Relaxed structures from a DFT study of F on O's site in amorphous In-Ga-Zn oxide (In:Ga:Zn = 2:1:1)

They can include metastable forms and reference structures, such as a clean host or a free molecule. Learned potentials proposed many of the starting structures, and made any amorphous part.

A periodic cell (FGa18In36O98Zn18, charge +1), relaxed in r2SCAN:
171
Lattice="12.996 0 0 0 12.996 0 0 0 12.996" pbc="T T T"
O 3.361 1.058 0.104
O 2.96 6.306 0.106
O 5.309 8.404 0.141
Zn 4.171 11.723 0.156
O 11.053 12.458 0.249
O 10.476 2.174 0.336
In 10.435 6.37 0.375
In 7.332 8.596 0.511
O 8.437 12.519 0.462
O 5.608 12.85 0.872
In 12.143 3.49 1.042
Zn 8.952 3.537 1.053
In 4.771 6.682 1.146
Ga 9.812 0.599 1.234
Zn 6.068 3.819 1.233
O 1.069 10.444 1.202
Zn 2.514 4.42 1.399
O 8.791 7.313 1.424
Ga 2.514 9.092 1.436
O 8.17 1.836 1.523
O 0.611 5.038 1.512
O 10.475 4.659 1.738
O 3.699 10.71 1.846
Zn 7.092 11.985 1.844
O 1.113 0.422 1.883
O 1.106 7.855 1.864
In 4.298 1.215 1.988
O 11.493 7.311 1.996
O 7.107 10.093 1.961
O 7.594 4.467 2.28
O 6.341 7.429 2.449
O 4.053 5.267 2.478
O 3.748 8.153 2.477
O 10.759 10.107 2.543
O 2.839 2.857 2.585
Ga 7.651 6.227 2.65
In 12.759 9.466 2.579
In 2.081 11.803 2.721
O 5.576 2.635 2.833
In 5.303 9.506 2.77
O 12.209 2.438 2.894
In 9.904 8.256 2.987
O 10.06 0.303 3.053
In 0.127 6.381 3.163
In 1.185 1.902 3.439
In 7.483 1.996 3.492
O 6.838 12.95 3.523
Ga 10.167 4.816 3.551
O 3.312 0.332 3.704
Zn 4.258 3.755 3.715
Zn 3.592 6.652 3.836
Zn 10.16 11.441 3.812
Ga 10.853 1.743 3.889
O 9.014 6.245 3.938
O 0.91 10.68 3.924
O 9.563 3.147 4.126
O 11.732 5.281 4.35
O 1.798 6.149 4.431
O 12.803 8.169 4.439
O 5.843 10.171 4.681
O 9.611 8.792 4.929
Ga 6.792 11.793 4.948
F 6.35 6.646 5.111
O 0.97 3.158 5.154
O 0.982 0.578 5.263
O 3.651 7.899 5.315
O 8.626 11.552 5.262
O 4.238 4.654 5.383
O 11.401 11.25 5.389
Ga 2.882 0.445 5.538
O 7.355 2.436 5.529
O 10.946 1.358 5.675
Zn 8.819 7.018 5.792
In 11.538 9.064 5.847
In 0.48 11.561 5.783
In 2.119 4.656 5.894
In 1.606 7.868 5.884
In 5.472 8.529 5.966
O 2.722 11.676 6.07
Ga 11.789 5.534 6.182
Zn 12.814 2.048 6.263
O 5.769 12.514 6.323
Zn 10.244 12.641 6.296
In 9.243 3.118 6.369
Zn 8.867 10.023 6.419
In 5.996 5.068 6.513
O 10.686 6.962 6.557
O 7.546 8.547 6.635
In 5.882 1.605 6.737
O 0.443 6.092 6.724
O 0.563 9.542 6.75
O 3.732 1.554 6.764
O 8.161 5.077 6.797
O 11.161 3.999 6.926
In 4.246 11.483 7.432
O 10.464 9.57 7.632
O 4.662 9.412 7.698
O 5.535 3.53 7.828
O 2.361 4.526 7.927
O 5.865 6.745 7.951
O 2.256 7.563 7.992
O 12.773 11.959 8.004
O 9.492 12.225 7.975
O 12.715 1.955 8.167
O 9.647 2.404 8.284
Zn 10.549 7.733 8.312
Ga 7.206 7.991 8.346
O 7.051 1.354 8.448
In 3.557 3.033 8.622
In 1.13 10.389 8.607
Ga 11.368 3.165 8.701
Zn 8.504 5.325 8.707
In 1.051 6.018 8.764
O 2.433 12.179 8.811
Ga 3.598 8.422 8.855
O 8.797 7.263 9.046
In 10.994 11.18 9.018
In 0.9 0.585 9.167
In 8.864 0.731 9.329
O 5.136 11.684 9.29
O 12.596 4.53 9.507
O 12.07 7.244 9.49
Zn 5.832 0.386 9.603
Zn 6.633 3.021 9.593
Zn 5.34 5.905 9.623
O 7.38 9.258 9.613
O 9.988 4.764 9.794
O 2.646 9.674 9.865
O 4.896 1.985 9.984
O 2.089 2.247 10.046
O 7.048 4.917 10.077
O 12.777 10.135 10.216
O 4.156 4.579 10.311
O 4.383 7.567 10.332
Zn 3.428 11.492 10.379
Ga 11.396 5.758 10.512
O 10.253 12.612 10.55
O 11.115 2.587 10.583
O 10.232 9.715 10.555
Ga 8.765 8.391 10.747
In 6.597 10.776 10.68
Ga 11.751 8.596 10.835
O 8.175 2.223 10.923
O 1.442 5.846 10.881
O 7.252 12.726 10.858
In 0.776 3.618 11.045
O 0.252 0.043 11.09
Ga 9.536 3.441 11.07
Ga 3.133 5.432 11.523
O 10.353 7.286 11.458
In 3.988 2.506 11.744
Ga 4.2 8.777 11.745
O 4.812 10.542 11.664
In 11.506 0.943 11.779
Ga 7.335 5.521 11.84
O 7.623 7.317 11.775
In 1.053 10.193 12.01
O 8.139 9.912 12.058
In 9.663 11.326 12.147
O 2.444 11.77 12.079
O 12.028 5.32 12.264
O 12.809 8.45 12.314
O 2.545 3.831 12.427
O 8.933 4.663 12.406
In 7.116 1.007 12.614
O 0.173 2.347 12.611
O 2.581 8.846 12.584
In 1.393 0.533 12.816
O 5.781 2.559 12.804
O 5.914 5.334 12.974
In 0.825 6.737 12.983

A periodic cell (FGa18In36O98Zn18, charge +1), relaxed in HSE06:
171
Lattice="12.996 0 0 0 12.996 0 0 0 12.996" pbc="T T T"
In 0.817 6.728 0.006
O 3.351 1.1 0.097
O 2.951 6.337 0.079
O 5.314 8.376 0.12
Zn 4.165 11.698 0.158
O 11.018 12.456 0.223
O 10.489 2.163 0.359
In 10.444 6.381 0.381
In 7.327 8.594 0.5
O 8.421 12.532 0.46
O 5.576 12.865 0.871
Zn 8.971 3.531 1.057
In 12.145 3.491 1.053
In 4.768 6.67 1.136
Ga 9.806 0.593 1.236
Zn 6.099 3.804 1.216
O 1.067 10.435 1.217
Zn 2.501 4.408 1.405
O 8.808 7.341 1.427
Ga 2.515 9.089 1.434
O 8.172 1.835 1.54
O 0.607 5.047 1.52
O 10.486 4.663 1.736
Zn 7.062 11.987 1.83
O 1.141 0.427 1.875
O 1.107 7.858 1.878
O 7.067 10.093 1.923
O 3.692 10.701 1.853
In 4.271 1.224 1.984
O 11.499 7.292 2.009
O 7.608 4.482 2.256
O 6.344 7.416 2.424
O 4.02 5.282 2.469
O 3.759 8.152 2.461
O 2.832 2.849 2.6
Ga 7.669 6.236 2.625
In 12.786 9.47 2.612
O 10.796 10.09 2.569
In 2.086 11.805 2.711
O 5.574 2.627 2.817
In 5.301 9.496 2.763
O 12.223 2.436 2.894
O 10.081 0.303 3.047
In 9.933 8.25 2.989
In 0.13 6.388 3.176
In 1.185 1.892 3.446
In 7.46 1.96 3.488
Ga 10.176 4.823 3.548
O 6.844 12.927 3.526
O 3.321 0.316 3.695
Zn 4.27 3.774 3.699
Zn 3.559 6.678 3.825
Zn 10.19 11.444 3.816
Ga 10.855 1.751 3.884
O 9.014 6.245 3.927
O 0.93 10.697 3.927
O 9.584 3.161 4.139
O 11.732 5.299 4.355
O 1.787 6.148 4.453
O 12.818 8.179 4.46
O 5.852 10.153 4.663
O 9.638 8.78 4.924
Ga 6.801 11.776 4.95
F 6.31 6.652 5.127
O 0.992 3.138 5.16
O 1.005 0.561 5.26
O 3.634 7.921 5.314
O 8.634 11.537 5.257
O 4.239 4.638 5.389
O 11.43 11.244 5.396
Ga 2.902 0.435 5.531
O 7.381 2.379 5.519
O 10.971 1.348 5.658
Zn 8.832 7.019 5.784
In 0.506 11.55 5.787
In 2.126 4.642 5.886
In 1.608 7.857 5.916
In 11.551 9.072 5.855
In 5.457 8.539 5.957
O 2.737 11.681 6.094
Ga 11.787 5.537 6.188
Zn 12.822 2.028 6.261
O 5.782 12.493 6.327
Zn 10.268 12.639 6.299
In 9.234 3.139 6.362
Zn 8.874 10.004 6.401
In 5.973 5.081 6.535
O 10.689 6.963 6.567
O 7.534 8.545 6.629
O 3.764 1.539 6.747
In 5.901 1.589 6.736
O 0.441 6.08 6.738
O 8.137 5.063 6.798
O 0.581 9.548 6.769
O 11.146 4.01 6.928
In 4.257 11.476 7.437
O 10.473 9.577 7.625
O 4.66 9.409 7.688
O 5.536 3.517 7.818
O 2.363 4.498 7.91
O 5.874 6.743 7.965
O 2.272 7.517 7.991
O 12.746 11.955 8.028
O 9.504 12.245 7.977
O 12.71 1.953 8.168
O 9.64 2.415 8.265
Zn 10.553 7.742 8.319
Ga 7.203 8.002 8.341
O 7.047 1.341 8.45
In 3.566 3.03 8.619
In 1.104 10.415 8.63
Ga 11.364 3.163 8.696
Zn 8.498 5.343 8.71
In 1.063 5.98 8.758
Ga 3.587 8.422 8.843
O 2.396 12.194 8.826
O 8.792 7.28 9.044
In 10.973 11.182 9.02
In 0.886 0.598 9.181
In 8.872 0.75 9.31
O 5.112 11.693 9.294
O 12.588 4.519 9.518
O 12.061 7.248 9.508
Zn 5.835 0.387 9.616
Zn 6.62 3.019 9.594
Zn 5.342 5.918 9.644
O 7.367 9.258 9.618
O 9.987 4.78 9.798
O 2.637 9.677 9.829
O 4.882 1.984 9.984
O 2.084 2.263 10.031
O 7.048 4.918 10.085
O 4.152 4.584 10.311
O 4.373 7.581 10.322
O 12.788 10.143 10.258
Zn 3.402 11.484 10.378
Ga 11.402 5.761 10.519
O 10.236 9.719 10.546
O 10.235 12.622 10.543
O 11.079 2.575 10.575
Ga 8.765 8.396 10.75
In 6.577 10.77 10.671
O 8.169 2.212 10.904
O 1.437 5.807 10.865
Ga 11.753 8.599 10.851
O 7.231 12.708 10.875
Ga 9.513 3.448 11.045
In 0.793 3.617 11.039
O 0.244 0.098 11.106
Ga 3.124 5.431 11.52
O 10.35 7.305 11.476
In 4.007 2.526 11.745
Ga 4.198 8.768 11.745
O 4.806 10.532 11.657
In 11.487 0.955 11.782
Ga 7.339 5.52 11.846
O 7.635 7.314 11.782
O 8.137 9.914 12.05
In 1.046 10.193 12.038
In 9.627 11.349 12.123
O 2.425 11.78 12.089
O 12.026 5.353 12.274
O 12.827 8.433 12.317
O 2.566 3.837 12.435
O 8.926 4.646 12.4
In 7.107 0.995 12.611
O 0.169 2.381 12.608
O 2.589 8.877 12.586
In 1.398 0.562 12.811
O 5.806 2.557 12.777
O 5.912 5.33 12.97

A periodic cell (FGa18In36O98Zn18, charge -1), relaxed in r2SCAN:
171
Lattice="12.996 0 0 0 12.996 0 0 0 12.996" pbc="T T T"
In 0.85 6.771 0.015
O 3.319 1.232 0.122
O 2.998 6.452 0.067
Zn 4.153 11.626 0.136
O 5.29 8.438 0.183
O 10.963 12.427 0.258
O 10.51 2.139 0.442
In 10.503 6.426 0.382
O 8.352 12.494 0.386
In 7.35 8.555 0.483
O 5.51 12.83 0.847
Zn 9.018 3.498 0.98
In 12.184 3.507 1.095
Zn 6.064 3.773 1.137
Ga 9.723 0.561 1.233
In 4.791 6.679 1.175
O 8.87 7.377 1.325
O 1.077 10.469 1.283
Zn 2.533 4.387 1.411
O 8.137 1.797 1.459
Ga 2.573 9.085 1.486
O 0.659 5.079 1.584
O 10.525 4.68 1.701
Zn 7.024 11.964 1.782
O 1.184 0.452 1.927
O 1.156 7.892 1.89
O 7.112 10.073 1.946
O 3.715 10.675 1.894
In 4.215 1.192 2.014
O 11.564 7.327 2.048
O 7.642 4.399 2.096
O 6.426 7.369 2.431
O 4.053 5.237 2.458
O 10.763 10.121 2.521
O 3.793 8.124 2.607
In 12.758 9.491 2.635
O 2.821 2.852 2.66
O 5.553 2.619 2.772
In 5.356 9.48 2.837
In 2.093 11.802 2.781
O 12.208 2.436 2.933
Ga 7.524 6.015 2.881
In 9.879 8.251 2.925
O 10.011 0.296 3.057
In 0.251 6.458 3.241
In 7.472 2.008 3.425
In 1.167 1.926 3.519
Ga 10.26 4.842 3.515
O 6.84 12.942 3.455
Zn 4.29 3.739 3.731
O 3.319 0.29 3.804
Zn 10.149 11.42 3.805
Ga 10.816 1.739 3.878
O 9.081 6.248 3.892
Zn 3.877 6.554 3.989
O 0.874 10.754 4.002
O 9.585 3.194 4.085
O 11.809 5.322 4.345
F 6.602 5.242 4.397
O 12.858 8.232 4.48
O 2.006 6.439 4.562
O 5.858 10.165 4.753
O 9.685 8.787 4.869
Ga 6.794 11.801 4.89
O 0.925 3.283 5.167
O 8.609 11.514 5.245
O 0.94 0.671 5.312
O 4.165 4.744 5.352
O 11.372 11.287 5.393
O 7.403 2.297 5.485
Ga 2.842 0.479 5.646
O 10.873 1.377 5.676
In 5.277 8.184 5.72
Zn 8.882 6.921 5.809
In 2.089 4.772 5.933
In 1.665 8.118 5.932
In 11.532 9.086 5.872
O 3.42 9.258 5.905
In 0.416 11.644 5.861
Ga 11.812 5.531 6.191
O 5.674 12.481 6.208
Zn 12.745 2.193 6.297
In 9.249 3.094 6.343
Zn 8.759 9.878 6.283
Zn 10.165 12.633 6.274
O 2.565 11.84 6.399
In 6.024 5.039 6.451
O 7.577 8.308 6.475
O 10.716 6.955 6.568
In 5.858 1.565 6.673
O 3.72 1.702 6.697
O 8.219 5.022 6.744
O 0.446 6.129 6.722
O 11.213 3.958 6.891
O 0.445 9.592 6.869
In 4.367 10.926 6.985
O 10.372 9.575 7.598
O 5.539 3.501 7.772
O 5.207 8.947 7.842
O 2.456 7.351 7.875
O 2.273 4.445 7.95
O 9.423 12.261 7.96
O 6.09 6.458 8.051
O 12.656 12.011 8.05
O 12.651 2 8.205
Ga 7.012 8.101 8.223
O 9.595 2.438 8.299
Zn 10.485 7.748 8.315
O 6.981 1.276 8.398
In 3.525 2.983 8.569
In 1.135 10.535 8.648
Ga 11.315 3.22 8.739
Zn 8.401 5.393 8.673
In 1.053 6.031 8.753
Ga 3.72 8.274 8.79
O 8.732 7.29 9
In 10.899 11.177 8.976
O 5.054 11.509 8.98
O 2.236 12.296 9.104
In 0.77 0.676 9.3
In 8.797 0.728 9.312
Zn 5.639 0.247 9.379
O 12.584 4.567 9.536
O 12.072 7.283 9.469
O 7.512 9.347 9.47
Zn 6.58 2.916 9.56
Zn 5.398 5.728 9.636
O 2.78 9.638 9.587
O 9.992 4.794 9.699
O 4.826 1.895 9.91
O 2.05 2.317 10.128
O 7.106 4.761 10.129
O 4.133 4.512 10.327
O 12.859 10.141 10.296
Zn 3.453 11.435 10.288
O 4.298 7.408 10.412
Ga 11.376 5.795 10.5
O 10.262 9.719 10.537
In 6.543 10.742 10.517
O 11.052 2.62 10.617
O 10.187 12.618 10.551
Ga 8.74 8.372 10.661
Ga 11.791 8.616 10.835
O 7.053 12.714 10.76
O 8.162 2.155 10.893
Ga 9.433 3.481 10.944
O 1.475 5.922 10.858
In 0.789 3.738 11.11
O 0.162 0.057 11.225
O 10.352 7.282 11.425
Ga 3.193 5.567 11.483
O 4.782 10.498 11.557
In 3.942 2.576 11.668
O 7.559 7.309 11.687
In 11.416 0.976 11.828
Ga 4.18 8.722 11.755
Ga 7.339 5.506 11.852
O 8.095 9.882 11.989
In 0.997 10.287 12.121
In 9.621 11.287 12.117
O 2.463 11.809 12.118
O 12.09 5.379 12.257
O 8.953 4.65 12.351
O 12.78 8.469 12.374
In 7.026 0.957 12.526
O 2.569 3.968 12.453
O 0.179 2.417 12.637
O 2.579 8.958 12.603
O 5.79 2.579 12.66
In 1.402 0.591 12.843
O 5.862 5.34 12.924

A periodic cell (FGa18In36O98Zn18, charge -1), relaxed in HSE06:
171
Lattice="12.996 0 0 0 12.996 0 0 0 12.996" pbc="T T T"
In 0.859 6.757 0.041
O 3.296 1.248 0.105
O 2.999 6.451 0.053
Zn 4.138 11.603 0.136
O 5.306 8.405 0.164
O 10.922 12.433 0.232
O 10.509 2.142 0.441
In 10.545 6.476 0.398
O 8.33 12.521 0.378
In 7.359 8.554 0.468
O 5.475 12.839 0.841
Zn 9.022 3.512 0.998
In 12.177 3.527 1.085
Zn 6.08 3.757 1.128
Ga 9.71 0.574 1.23
In 4.8 6.664 1.165
O 8.938 7.475 1.291
O 1.081 10.453 1.298
Zn 2.526 4.383 1.417
O 8.141 1.807 1.484
Ga 2.583 9.076 1.496
O 0.659 5.094 1.591
O 10.531 4.705 1.695
Zn 6.993 11.968 1.763
O 1.201 0.449 1.919
O 1.169 7.891 1.911
O 7.079 10.076 1.899
O 3.708 10.663 1.902
In 4.184 1.202 1.993
O 7.633 4.405 2.104
O 11.583 7.327 2.086
O 6.454 7.352 2.394
O 4.048 5.243 2.457
O 3.816 8.114 2.587
O 10.811 10.122 2.552
O 2.806 2.846 2.662
In 12.788 9.492 2.671
O 5.537 2.599 2.764
In 5.366 9.461 2.817
In 2.101 11.803 2.773
O 12.214 2.447 2.914
Ga 7.505 5.995 2.918
In 9.902 8.27 2.927
O 10.032 0.312 3.045
In 0.264 6.472 3.262
In 7.435 1.959 3.422
In 1.154 1.925 3.513
Ga 10.278 4.868 3.511
O 6.841 12.911 3.458
Zn 4.284 3.74 3.722
O 3.33 0.282 3.782
Zn 10.189 11.443 3.806
Ga 10.816 1.764 3.867
O 9.078 6.257 3.88
Zn 3.879 6.559 3.997
O 0.898 10.77 4.005
O 9.616 3.229 4.102
F 6.588 5.257 4.427
O 11.82 5.344 4.352
O 12.886 8.244 4.509
O 2.009 6.448 4.589
O 5.876 10.137 4.714
O 9.718 8.778 4.868
Ga 6.798 11.771 4.89
O 0.94 3.273 5.168
O 8.617 11.505 5.234
O 0.956 0.665 5.292
O 4.159 4.72 5.363
O 11.403 11.294 5.404
O 7.42 2.26 5.468
Ga 2.855 0.484 5.62
O 10.891 1.381 5.655
In 5.26 8.212 5.719
Zn 8.896 6.931 5.807
In 2.088 4.767 5.931
In 11.547 9.1 5.878
In 0.444 11.64 5.864
In 1.676 8.12 5.966
O 3.411 9.28 5.953
Ga 11.814 5.535 6.199
O 5.685 12.447 6.213
Zn 12.742 2.187 6.293
In 9.244 3.12 6.326
Zn 8.773 9.869 6.266
Zn 10.18 12.642 6.267
O 2.571 11.866 6.403
In 5.998 5.05 6.477
O 7.585 8.308 6.474
O 10.723 6.956 6.576
In 5.878 1.54 6.665
O 3.753 1.683 6.682
O 8.197 5.015 6.748
O 0.45 6.104 6.741
O 11.204 3.969 6.895
O 0.453 9.603 6.881
In 4.341 10.942 7.023
O 10.38 9.579 7.59
O 5.545 3.483 7.758
O 5.21 8.955 7.837
O 2.289 4.429 7.938
O 2.452 7.334 7.884
O 9.419 12.282 7.949
O 6.079 6.466 8.053
O 12.623 11.993 8.084
O 12.646 1.996 8.204
Ga 7.01 8.104 8.212
O 9.588 2.448 8.269
Zn 10.497 7.754 8.321
O 6.978 1.262 8.391
In 3.54 2.976 8.555
Ga 11.308 3.218 8.735
Zn 8.404 5.405 8.677
In 1.094 10.533 8.68
In 1.065 5.996 8.755
Ga 3.716 8.282 8.773
O 8.735 7.305 8.997
In 10.858 11.181 8.965
O 5.027 11.52 8.995
O 2.192 12.288 9.113
In 0.755 0.681 9.305
In 8.806 0.753 9.284
Zn 5.649 0.249 9.391
Zn 6.57 2.921 9.548
O 12.071 7.276 9.487
O 7.487 9.336 9.481
O 2.77 9.645 9.544
O 12.579 4.551 9.555
O 9.993 4.796 9.71
Zn 5.401 5.76 9.664
O 4.816 1.898 9.904
O 2.054 2.321 10.107
O 7.102 4.772 10.128
O 4.139 4.515 10.328
Zn 3.42 11.422 10.29
O 4.3 7.429 10.393
O 12.89 10.118 10.356
Ga 11.377 5.793 10.514
O 10.273 9.722 10.524
In 6.517 10.731 10.51
O 10.159 12.623 10.537
O 11.009 2.595 10.599
Ga 8.74 8.376 10.659
O 1.476 5.883 10.849
O 7.025 12.692 10.776
O 8.141 2.149 10.863
Ga 9.41 3.477 10.935
Ga 11.794 8.608 10.853
In 0.808 3.721 11.099
O 0.147 0.114 11.23
O 10.354 7.29 11.432
Ga 3.183 5.539 11.488
O 4.771 10.482 11.554
In 3.945 2.575 11.658
O 7.575 7.303 11.691
In 11.39 0.982 11.825
Ga 4.185 8.706 11.758
Ga 7.344 5.504 11.855
O 8.096 9.887 11.973
In 9.583 11.311 12.094
O 2.434 11.803 12.13
In 1.004 10.254 12.158
O 8.928 4.617 12.346
O 12.082 5.4 12.275
O 12.786 8.431 12.392
In 7.005 0.946 12.51
O 2.581 3.956 12.455
O 0.174 2.449 12.637
O 2.594 8.956 12.617
O 5.782 2.557 12.659
In 1.389 0.601 12.84
O 5.864 5.327 12.919
